Relaxed surfaces of Ba4Cu2Si21 (Ama2)

Miller indices refer to the conventional cell with roughly a = 10.4 Å, b = 14.7 Å, c = 14.7 Å. A slab's termination, or an adsorbate's site, needn't be the most stable one. Unless it was free, the lattice is the bulk crystal's, which may come from another functional.

A (100) slab with Ba7CuSi16 beyond the crystal's formula (Ba15Cu5Si58), relaxed in r2SCAN:
78
Lattice="10.3543 0 0 0.0094 10.3543 0 0 0 31.2713" pbc="T T F"
Ba 5.072 10.257 7.983
Ba 7.431 5.093 8.431
Ba 2.693 5.089 8.455
Si 5.072 3.093 9.274
Si 5.071 7.08 9.273
Si 3.159 1.78 9.789
Si 6.99 1.774 9.794
Si 10.23 3.859 9.816
Si 10.232 6.317 9.826
Si 3.159 8.392 9.794
Si 6.996 8.391 9.797
Ba 0.226 10.25 10.228
Cu 5.056 5.084 10.673
Si 1.763 3.153 11.147
Si 8.334 3.154 11.146
Si 3.789 10.264 11.123
Si 6.289 10.261 11.09
Si 1.763 7.021 11.163
Si 8.336 7.014 11.157
Si 3.027 5.082 11.879
Si 7.075 5.08 11.884
Ba 4.966 2.556 12.797
Ba 4.968 7.608 12.773
Si 1.145 1.838 13.046
Ba 10.253 5.073 13.007
Si 9.038 1.903 13.059
Si 1.139 8.34 13.064
Si 9.055 8.266 13.067
Cu 2.457 10.26 13.054
Si 7.69 10.255 13.063
Si 3.098 5.073 14.342
Si 7.011 5.073 14.323
Si 1.776 3.167 14.967
Si 8.333 3.182 14.976
Si 1.791 6.994 14.953
Si 8.326 6.974 14.961
Si 3.808 10.239 14.958
Si 6.29 10.242 15.046
Ba 0.041 0.041 15.636
Cu 5.064 5.059 15.636
Si 10.247 6.281 16.225
Si 3.169 1.774 16.305
Si 6.996 1.784 16.318
Si 10.242 3.799 16.313
Si 3.19 8.33 16.295
Si 6.982 8.319 16.311
Si 5.076 3.093 16.929
Si 5.08 7.007 16.949
Si 1.839 1.143 18.226
Si 8.341 1.131 18.207
Cu 10.262 2.447 18.217
Si 10.262 7.681 18.208
Si 1.912 9.037 18.212
Si 8.274 9.048 18.204
Ba 5.082 10.249 18.265
Ba 2.561 4.964 18.474
Ba 7.613 4.961 18.498
Si 5.085 3.022 19.393
Si 5.087 7.071 19.387
Si 3.154 1.76 20.124
Si 7.023 1.757 20.109
Si 10.268 3.78 20.148
Si 3.162 8.331 20.125
Si 7.021 8.33 20.114
Si 10.267 6.279 20.181
Cu 5.088 5.052 20.599
Ba 10.25 0.216 21.043
Si 6.327 10.227 21.445
Si 1.783 3.157 21.482
Si 8.395 3.151 21.477
Si 1.78 6.989 21.477
Si 8.397 6.988 21.474
Si 3.868 10.226 21.456
Si 3.098 5.069 21.997
Si 7.084 5.065 21.999
Ba 5.092 2.689 22.816
Ba 5.099 7.426 22.84
Ba 10.262 5.063 23.288

A (100) slab with Ba5CuSi16 beyond the crystal's formula (Ba13Cu5Si58), relaxed in r2SCAN:
76
Lattice="10.3543 0 0 0.0094 10.3543 0 0 0 31.2713" pbc="T T F"
Ba 2.637 5.088 8.533
Ba 7.484 5.09 8.511
Si 5.07 7.084 9.646
Si 5.071 3.077 9.679
Si 3.177 1.79 9.788
Si 6.99 1.788 9.756
Si 10.231 3.847 9.831
Si 10.233 6.317 9.839
Si 3.178 8.375 9.797
Si 6.994 8.372 9.757
Ba 0.258 10.261 10.262
Cu 5.058 5.084 10.767
Si 6.312 10.257 10.958
Si 1.766 3.137 11.149
Si 8.326 3.133 11.142
Si 8.327 7.029 11.149
Si 3.766 10.261 11.065
Si 1.765 7.03 11.159
Si 3.033 5.079 11.895
Si 7.076 5.078 11.901
Ba 4.966 7.671 12.932
Ba 4.961 2.485 12.97
Ba 10.252 5.073 12.984
Cu 2.487 10.259 13.035
Si 7.67 10.253 13.02
Si 1.157 1.829 13.055
Si 9.032 1.89 13.053
Si 1.151 8.345 13.062
Si 9.049 8.276 13.053
Si 7.022 5.076 14.334
Si 3.092 5.076 14.355
Si 1.778 3.164 14.967
Si 8.335 3.174 14.967
Si 1.79 7.001 14.957
Si 8.33 6.986 14.956
Si 3.801 10.238 14.969
Si 6.305 10.24 15.043
Ba 0.009 0.009 15.636
Cu 5.065 5.061 15.636
Si 10.246 6.296 16.228
Si 3.165 1.775 16.305
Si 7.002 1.783 16.314
Si 10.241 3.792 16.302
Si 3.181 8.332 16.304
Si 6.993 8.324 16.315
Si 5.079 3.088 16.917
Si 5.082 7.017 16.937
Si 8.346 1.143 18.209
Si 1.831 1.155 18.216
Cu 10.261 2.477 18.237
Si 1.898 9.03 18.218
Si 8.284 9.041 18.218
Ba 2.49 4.958 18.301
Ba 7.675 4.959 18.339
Si 10.26 7.661 18.251
Ba 5.082 10.247 18.288
Si 5.081 3.028 19.376
Si 5.085 7.071 19.371
Si 3.138 1.763 20.122
Si 7.032 1.759 20.112
Si 3.141 8.323 20.13
Si 7.036 8.321 20.123
Si 10.265 3.756 20.206
Si 10.263 6.303 20.314
Cu 5.088 5.054 20.504
Ba 10.262 0.249 21.01
Si 3.856 10.228 21.44
Si 6.326 10.227 21.432
Si 1.793 3.176 21.483
Si 8.378 3.171 21.474
Si 1.794 6.988 21.515
Si 8.378 6.987 21.515
Si 3.082 5.068 21.593
Si 7.088 5.064 21.626
Ba 5.09 2.633 22.739
Ba 5.097 7.48 22.76
